Tetragonal Rb2MgSnTe4 from first principles

Rb2MgSnTe4 was derived from K2MgSnTe4 (I-42m; itself a constructed crystal) by replacing K by Rb.

Method
We optimised the atoms and lattice with plane-wave r2SCAN in VASP, keeping the symmetry. For comparison we relaxed it with the hybrid HSE06 (VASP) and PBEsol (GPAW).

Computing times, on virtual CPUs of a shared AMD EPYC server
Method | k-points | One run
r2SCAN (VASP) | 5×5×5 | not given
PBEsol (GPAW) | 5×5×5 | 3.1 min on 2 CPUs
HLE17 (VASP) | 5×5×5 | not given
SCAN (GPAW) | 5×5×5 | 8.2 min on 4 CPUs
DD-PBE0 (VASP) | 3×3×3 | not given
HSE06 (VASP) | 2×2×2 | not given
One run is the wall time to compute the 8-atom cell from scratch, at fixed geometry with those k-points, plus any analysis of its bands, orbitals and charges, which differs between methods. One run of DD-PBE0 (VASP) leaves out the run for its permittivity. Semilocal runs correct the energies, forces and stresses of HSE06 (VASP) for a coarse k-mesh, and a single run's time leaves them out.

Spin-orbit coupling is left out of the properties listed below, though the crystal holds Te. The HSE06 k-mesh is coarse, which can put its gap about 0.05 eV off.

Structure
The crystal is tetragonal (I-42m). Its primitive cell in POSCAR format:
Rb2MgSnTe4
1.0
-4.4852 4.4852 3.691
4.4852 -4.4852 3.691
4.4852 4.4852 -3.691
Mg Rb Sn Te
1 2 1 4
Direct
0 0 0
0 0.5 0.5
0.5 0 0.5
0.5 0.5 0
0.4249 0.0898 0
0.9102 0.9102 0.3351
0.0898 0.4249 0
0.5751 0.5751 0.6649

Stability
At 0 K, PBEsol finds no imaginary vibration at the zone centre.

Properties
Band gap (eV): r2SCAN gives 1.41, HSE06 gives 1.90, PBEsol gives 0.96
Formation energy (eV/atom): r2SCAN gives −0.928, HSE06 gives −0.873, PBEsol gives −0.730
Volume per atom (Å³): r2SCAN gives 37.13, HSE06 gives 37.33, PBEsol gives 34.92
Bulk modulus (GPa): r2SCAN gives 17, PBEsol gives 18
Harmonic-mean electron mass (m_e): r2SCAN gives 0.442, HSE06 gives 0.424, PBEsol gives 0.353

In r2SCAN the gap is indirect; the valence edge is mainly Te p; the conduction edge is mainly Te p and Sn s. HLE17 in the program VASP disagrees on the harmonic-mean electron mass, giving 0.578 m_e.